Relaxed surfaces of Ta2NbB4 (Immm)

Miller indices refer to the conventional cell with roughly a = 3.1 Å, b = 3.3 Å, c = 14.0 Å. A slab's termination, or an adsorbate's site, needn't be the most stable one. Unless it was free, the lattice is the bulk crystal's, which may come from another functional.

A (110) slab (20 B, 5 Nb and 10 Ta atoms), relaxed in r2SCAN with the first 14 atoms held:
35
Lattice="4.5498 0 0 -2.2749 7.0137 0 0 0 25.1247" pbc="T T F"
Nb 1.305 0 10.858
B 3.58 0.904 10.858
B 1.305 6.11 10.858
B 2.499 1.877 11.994
Ta 0.224 2.598 11.994
Ta 2.499 4.416 11.994
B 0.224 5.137 11.994
Nb 3.692 0 13.13
B 1.417 0.904 13.13
B -0.858 6.11 13.13
B 0.336 1.877 14.266
Ta 2.611 2.598 14.266
Ta 0.336 4.416 14.266
B 2.611 5.137 14.266
B 2.276 1.989 7.484
Ta -0.026 2.626 7.536
Ta 2.249 4.387 7.536
B 0.001 5.025 7.484
B 1.199 0.886 8.398
B -1.075 6.128 8.398
Nb 3.474 0 8.6
B 0.12 1.873 9.724
B 2.395 5.141 9.724
Ta 2.384 2.611 9.751
Ta 0.109 4.403 9.751
Nb 1.537 0 15.342
B 3.797 0.898 15.378
B 1.522 6.115 15.378
Ta 0.421 2.577 16.508
Ta 2.696 4.436 16.508
B 2.694 1.976 16.796
B 0.42 5.038 16.796
Nb 3.899 0 17.481
B 1.605 0.848 17.588
B -0.67 6.166 17.588

A (118) slab (64 B, 16 Nb and 32 Ta atoms), relaxed in r2SCAN:
112
Lattice="9.0996 0 0 -2.7228 11.4802 0 0 0 26.0562" pbc="T T F"
Ta 0.016 1.523 7.641
Ta -0.122 4.446 7.644
Nb 3.119 8.733 7.688
B 2.108 5.015 8.145
B 6.785 4.966 8.191
B -1.285 6.316 8.218
B 3.172 6.446 8.175
B 5.316 9.341 8.216
B 0.962 9.299 8.253
B 1.945 10.715 8.35
B 6.419 10.825 8.308
Ta -0.376 11.207 8.821
Ta 4.2 11.229 8.841
Ta 2.249 2.722 8.883
Ta 6.864 2.733 8.916
Nb 0.978 6.96 8.908
Nb 5.488 6.987 8.879
B 5.562 4.629 9.389
B 0.01 3.124 9.488
B 4.568 3.187 9.529
B -1.318 7.517 9.469
B -0.242 8.998 9.533
B 1.081 4.626 9.588
B 3.232 7.509 9.624
B 4.295 9.02 9.699
Ta 4.642 0.925 10.148
Ta 6.603 9.442 10.143
Nb 3.361 5.19 10.215
Ta 0.103 0.91 10.28
Nb -1.185 5.163 10.331
Ta 2.049 9.439 10.319
B 2.386 1.341 10.804
B 6.916 1.331 10.842
B 3.47 2.849 10.907
B 7.998 2.827 10.946
B 5.629 5.733 10.928
B 1.069 5.729 10.991
B 6.712 7.206 11.004
B 2.149 7.215 11.057
Ta -0.13 7.667 11.618
Ta 4.443 7.658 11.619
Ta -0.235 10.588 11.636
Nb 1.195 3.38 11.651
Nb 5.744 3.379 11.669
Ta 4.324 10.582 11.652
B -2.506 11.017 12.231
B 2.042 11.044 12.205
B 1.311 1.041 12.309
B 5.84 1.041 12.288
B 3.466 3.933 12.355
B 8.018 3.922 12.386
B 4.556 5.414 12.41
B 0.005 5.435 12.466
Nb 3.581 1.587 13.01
Nb 8.13 1.586 13.046
Ta 2.28 5.871 13.017
Ta 6.82 5.868 12.995
Ta 6.707 8.783 13.04
Ta 2.168 8.786 13.062
B -0.117 9.219 13.59
B 4.432 9.24 13.646
B 1.3 2.133 13.747
B 0.969 10.732 13.671
B 5.521 10.721 13.701
B 5.87 2.132 13.769
B 2.394 3.636 13.825
B 6.946 3.609 13.851
Ta 0.123 4.065 14.42
Ta 4.664 4.072 14.405
Ta 0.018 6.987 14.438
Ta 4.544 6.995 14.437
Nb -1.307 11.274 14.405
Nb 3.243 11.275 14.387
B 6.839 7.438 14.999
B 3.712 0.347 15.11
B 8.241 0.324 15.15
B 2.275 7.448 15.052
B -1.181 8.925 15.065
B 3.359 8.92 15.128
B 4.794 1.843 15.214
B 0.225 1.832 15.252
Ta 6.938 5.214 15.737
Nb 1.073 9.49 15.725
Ta 2.508 2.264 15.776
Nb 5.626 9.463 15.841
Ta 7.068 2.248 15.908
Ta 2.385 5.211 15.913
B 4.693 5.634 16.358
B 5.756 7.144 16.433
B 0.13 5.655 16.524
B -1.193 10.028 16.469
B 4.419 11.466 16.528
B 2.601 0.049 16.569
B 1.206 7.136 16.587
B 3.426 10.025 16.668
Ta 4.847 0.44 17.141
Nb -1.09 7.693 17.149
Ta 0.362 0.452 17.173
Ta 0.264 3.446 17.235
Ta 4.788 3.425 17.215
Nb 3.5 7.667 17.177
B 2.569 3.829 17.748
B 7.043 3.939 17.706
B 3.672 5.313 17.841
B -1.073 5.355 17.803
B 1.174 8.337 17.838
B 5.816 8.208 17.882
B -2.22 9.639 17.911
B 2.203 9.687 17.865
Ta 2.595 1.65 18.415
Nb 5.868 5.921 18.368
Ta 0.01 10.207 18.413

A (123) slab (64 B, 16 Nb and 32 Ta atoms), relaxed in r2SCAN:
112
Lattice="7.3734 0 0 -1.1965 14.1231 0 0 0 26.0403" pbc="T T F"
Nb 7.128 1.197 7.643
Ta 2.403 0.178 7.691
Ta 1.941 7.272 7.726
B 5.573 6.157 8.039
B -0.728 13.161 7.964
B 4.942 13.231 7.975
B 1.236 5.1 8.114
B 0.625 12.092 8.066
B 4.981 0.353 8.306
B -0.085 6.298 8.346
B 4.386 7.408 8.36
Ta 3.571 5.296 8.779
Ta 2.943 12.329 8.793
Nb 6.388 4.132 8.932
Nb 5.796 11.176 8.922
Ta 1.772 2.959 8.951
Ta 1.181 9.986 8.956
B 5.426 1.893 9.081
B 4.867 8.918 9.163
B 0.429 7.785 9.336
B 1.103 0.744 9.475
B 3.627 10.202 9.532
B 4.227 3.152 9.555
B 6.576 9.06 9.695
B 7.19 2.008 9.788
Ta 3.505 0.921 10.121
Ta 2.902 7.977 10.149
Nb 5.72 6.829 10.304
Ta 0.532 12.735 10.339
Nb 5.119 13.897 10.276
Ta 1.14 5.697 10.363
B 4.206 11.637 10.64
B 4.807 4.579 10.654
B 0.411 3.458 10.796
B -0.201 10.485 10.787
B 3.556 5.87 11.064
B 2.961 12.932 11.055
B 6.528 4.74 11.194
B 5.923 11.799 11.182
Ta 2.835 3.647 11.53
Ta 2.221 10.708 11.52
Nb 5.644 2.52 11.604
Nb 5.037 9.57 11.596
Ta 1.064 1.352 11.718
Ta 0.466 8.404 11.722
B 4.756 0.264 12.048
B 4.154 7.327 12.067
B -0.248 6.18 12.222
B -0.855 13.238 12.213
B 3.499 1.544 12.445
B 2.897 8.613 12.455
B 6.453 0.411 12.603
B 5.864 7.477 12.605
Ta 2.168 6.389 12.95
Ta 1.563 13.442 12.93
Nb 4.974 5.239 13.02
Nb 4.365 12.276 13.02
Ta 0.403 4.072 13.11
Ta -0.202 11.125 13.091
B 4.082 2.98 13.438
B 3.475 10.037 13.435
B 7.036 1.847 13.595
B 6.442 8.901 13.585
B 2.821 4.276 13.828
B 2.213 11.335 13.819
B 5.78 3.127 13.992
B 5.185 10.188 13.974
Ta 2.099 2.04 14.322
Ta 1.5 9.11 14.319
Nb 4.891 0.871 14.437
Nb 4.302 7.945 14.444
Ta -0.255 6.806 14.521
Ta -0.87 13.868 14.51
B 2.811 12.774 14.846
B 3.416 5.715 14.859
B 6.378 4.582 14.986
B 5.783 11.644 14.976
B 1.554 14.056 15.245
B 2.167 7.03 15.253
B 5.133 5.877 15.4
B 4.532 12.936 15.386
Ta 1.433 4.779 15.702
Nb 3.619 10.686 15.737
Ta 0.826 11.817 15.677
Nb 4.22 3.617 15.765
Ta 7.03 2.471 15.919
Ta 6.437 9.538 15.892
B 3.345 1.383 16.252
B 2.763 8.454 16.346
B 6.308 0.239 16.485
B 5.712 7.313 16.508
B 2.059 2.647 16.565
B 1.537 9.729 16.704
B 4.472 8.596 16.878
B 5.109 1.498 16.96
Ta 1.39 0.432 17.09
Nb 3.543 6.339 17.118
Ta 0.785 7.529 17.085
Nb 2.951 13.382 17.108
Ta 6.396 5.185 17.247
Ta 5.768 12.218 17.261
B 5.555 3.038 17.735
B 4.953 10.106 17.681
B 2.051 11.216 17.694
B 0.73 12.414 17.927
B 1.34 5.422 17.974
B 3.766 11.357 18.001
B 4.397 4.283 18.065
B 2.694 4.353 18.076
Ta 0.759 3.213 18.349
Ta 0.025 10.243 18.314
Nb 3.407 2.194 18.397

A (031) slab (40 B, 10 Nb and 20 Ta atoms), relaxed in r2SCAN with the first 26 atoms held:
70
Lattice="3.137 0 0 1.5685 21.1054 0 0 0 25.653" pbc="T T F"
B 3.137 15.271 10.811
B 1.569 12.499 11.028
B 3.137 13.47 10.952
Ta 1.569 9.968 11.227
Nb 3.137 7.378 11.429
Ta 1.569 4.788 11.632
B 1.569 2.257 11.83
B 3.137 1.287 11.906
B 1.569 20.591 12.048
B 3.137 19.62 12.124
Ta 3.137 17.089 12.322
Nb 1.569 14.499 12.525
Ta 3.137 11.909 12.727
B 3.137 9.378 12.926
B 1.569 8.408 13.002
B 1.569 6.606 13.143
B 3.137 5.636 13.219
Ta 3.137 3.104 13.417
Nb 1.569 0.515 13.62
Ta 1.569 19.03 13.823
B 1.569 16.499 14.021
B 3.137 15.529 14.097
B 3.137 13.727 14.238
B 1.569 12.757 14.314
Ta 1.569 10.225 14.512
Nb 3.137 7.635 14.715
B 3.137 14.924 7.559
B 3.137 13.19 7.655
B 1.568 15.784 7.659
B 1.569 12.318 7.849
Ta 1.569 9.709 8.021
Nb 3.137 7.13 8.283
Ta 1.569 4.55 8.427
B 3.137 1.003 8.616
B 1.568 1.888 8.665
B 1.568 20.363 8.738
B 3.137 19.492 8.937
Ta 3.137 16.81 8.952
Nb 1.568 14.206 9.329
Ta 3.137 11.616 9.416
B 3.137 9.127 9.635
B 1.568 8.148 9.693
B 1.568 6.349 9.834
B 3.137 5.37 9.931
Ta 3.137 2.861 10.082
Nb 1.568 0.264 10.398
Ta 1.569 18.779 10.502
B 1.569 16.263 10.713
Ta 1.569 5.037 14.929
B 1.569 2.521 15.142
B 3.137 1.544 15.221
B 3.137 19.872 15.415
B 1.569 20.853 15.362
Nb 1.568 14.749 15.742
Ta 3.137 17.359 15.658
Ta 3.137 12.16 16.057
B 3.137 9.656 16.214
B 1.569 8.672 16.302
B 1.569 6.873 16.439
B 3.137 5.903 16.517
Ta 3.137 3.399 16.688
Nb 1.569 0.75 16.782
Ta 1.568 19.276 17.03
B 1.569 16.622 17.214
B 3.137 15.755 17.401
B 1.569 13.125 17.48
B 3.137 14.01 17.535
Ta 1.569 10.468 17.719
Nb 3.137 7.901 17.84
Ta 1.569 5.318 18.116

A (123) slab (32 B, 8 Nb and 16 Ta atoms), relaxed in r2SCAN with the first 21 atoms held:
56
Lattice="7.0869 0 0 0.6224 7.3471 0 0 0 25.9629" pbc="T T F"
B 1.532 4.035 10.991
B 2.921 6.906 11.123
Ta 3.687 3.129 11.473
Ta 5.842 1.177 11.628
Nb 5.076 5.827 11.55
B 7.231 4.747 11.977
B 0.91 0.271 12.109
B 5.842 3.6 12.384
B 7.231 6.472 12.516
Ta 0.91 2.695 12.865
Nb 2.299 5.392 12.943
Ta 3.065 0.742 13.02
B 4.453 4.312 13.37
B 5.842 7.184 13.502
B 3.065 3.166 13.776
B 4.453 6.037 13.908
Ta 5.22 2.26 14.258
Nb 6.608 4.958 14.335
Ta 0.288 0.308 14.413
B 1.676 3.878 14.762
B 3.065 6.749 14.894
Ta 7.094 2.549 7.647
B 2.137 1.653 8.022
B 1.426 6.068 7.961
B 0.808 0.448 8.257
B 7.169 4.99 8.28
Ta 2.12 3.998 8.71
Ta 4.297 2.029 8.883
Nb 3.507 6.715 8.861
B 5.696 5.603 9.09
B 6.451 1.09 9.251
B 4.314 4.484 9.484
B 5.69 7.319 9.602
Ta 6.469 3.564 10.063
Nb 0.766 6.275 10.221
Ta 1.524 1.611 10.272
B 2.939 5.182 10.578
B 3.703 0.693 10.713
B 0.284 2.741 15.168
B 1.661 5.61 15.306
Ta 2.45 1.817 15.614
Nb 3.84 4.52 15.692
Ta 5.218 7.222 15.825
B 5.975 3.457 16.165
B 7.373 6.315 16.407
B 4.595 2.297 16.512
B 6.017 5.227 16.869
Ta 6.748 1.429 17.016
Nb 1.056 4.07 17.039
Ta 2.456 6.797 17.154
B 4.527 5.803 17.664
B 3.066 3.023 17.816
B 1.845 1.76 17.872
B 3.186 4.741 17.977
Ta 3.96 0.988 18.272
Nb 5.211 3.617 18.329

A (019) slab (32 B, 8 Nb and 16 Ta atoms), relaxed in r2SCAN with the first 23 atoms held:
56
Lattice="3.137 0 0 1.5685 16.4044 0 0 0 25.8672" pbc="T T F"
B 3.137 6.741 10.797
Ta 1.569 8.539 10.85
Ta 3.137 13.784 11.32
B 1.569 15.582 11.372
B 1.569 6.325 11.677
Nb 3.137 4.449 11.789
B 1.569 2.573 11.902
B 3.137 9.72 12.206
Ta 1.569 11.518 12.259
Ta 1.569 0.359 12.729
B 3.137 2.157 12.781
B 1.569 9.304 13.086
Nb 3.137 7.428 13.198
B 1.569 5.552 13.31
B 3.137 12.699 13.615
Ta 1.569 14.497 13.668
Ta 1.569 3.338 14.138
B 3.137 5.136 14.19
B 1.569 12.283 14.495
Nb 3.137 10.407 14.607
B 1.569 8.531 14.719
B 3.137 15.678 15.024
Ta 3.137 1.071 15.077
B 3.137 13.711 7.569
B 3.138 10.172 7.668
Nb 1.569 12.039 7.657
B 3.137 0.807 8.095
Ta 1.568 2.49 8.117
B 1.569 9.623 8.159
Ta 3.137 7.929 8.572
B 1.569 0.312 8.69
Nb 1.569 14.86 8.912
B 3.137 13.014 9.152
B 3.137 3.75 9.397
Ta 1.568 5.606 9.446
Ta 3.137 10.801 9.92
B 1.569 12.565 9.997
B 1.568 3.346 10.25
Nb 3.137 1.484 10.414
B 3.137 15.994 10.466
Ta 1.568 6.323 15.509
B 3.137 8.105 15.624
B 1.568 15.26 15.902
Nb 3.137 13.382 15.99
B 1.569 11.517 16.144
Ta 3.137 4.042 16.603
B 1.569 2.227 16.677
Ta 1.569 9.251 16.942
B 3.137 11.105 16.995
B 3.137 1.725 17.286
Nb 3.137 16.315 17.347
B 1.569 5.355 17.646
Ta 3.137 6.938 17.808
B 1.569 14.555 17.772
Ta 1.569 12.35 18.283
B 3.137 14.046 18.308

A (213) slab (32 B, 8 Nb and 16 Ta atoms), relaxed in r2SCAN:
56
Lattice="7.2993 0 0 -0.8137 7.3283 0 0 0 25.5929" pbc="T T F"
Ta 6.483 4.871 7.595
B 5.101 6.574 7.741
B 1.288 5.661 7.982
Nb 0.629 0.388 8.179
B 6.608 2.43 8.256
B 2.763 1.492 8.527
Ta 1.339 3.321 8.691
Ta 3.514 5.299 8.796
B 2.037 7.103 8.796
Nb 5.022 0.816 9.329
B 5.688 6.133 9.348
B 3.511 2.796 9.449
B -0.123 1.894 9.842
Ta 5.681 3.71 9.969
Ta 0.532 5.657 10.212
B 7.181 0.168 10.372
B 2.695 6.574 10.601
Nb 2.026 1.242 10.804
B 0.551 3.235 10.905
B 4.183 2.298 11.15
Ta 2.715 4.129 11.357
Ta 4.846 6.078 11.513
B 4.191 0.58 11.658
B -0.283 6.973 12.009
Nb 6.335 1.648 12.105
B 4.854 3.621 12.244
B 1.211 2.713 12.53
Ta -0.288 4.535 12.716
Ta 1.892 6.488 12.877
B 1.206 0.982 13.063
B 4.863 0.074 13.349
Nb 3.381 2.047 13.488
B 1.886 4.05 13.584
B 5.526 3.115 13.935
Ta 4.057 4.946 14.08
Ta 6.188 6.894 14.236
B 5.533 1.398 14.442
B 1.866 0.46 14.688
Nb 0.391 2.453 14.789
B 6.208 4.45 14.992
B 2.536 3.527 15.221
Ta 1.071 5.367 15.381
Ta 3.222 7.314 15.623
B 2.54 1.801 15.75
B 6.205 0.899 16.144
B 3.215 4.891 16.245
Nb 4.695 2.879 16.264
B -0.434 3.921 16.797
Ta 5.388 5.724 16.797
Ta 1.078 0.374 16.902
B 6.954 2.204 17.066
B 3.109 1.265 17.337
Nb 1.789 3.307 17.414
B 0.316 5.363 17.611
B 3.802 4.45 17.852
Ta 2.419 6.152 17.998
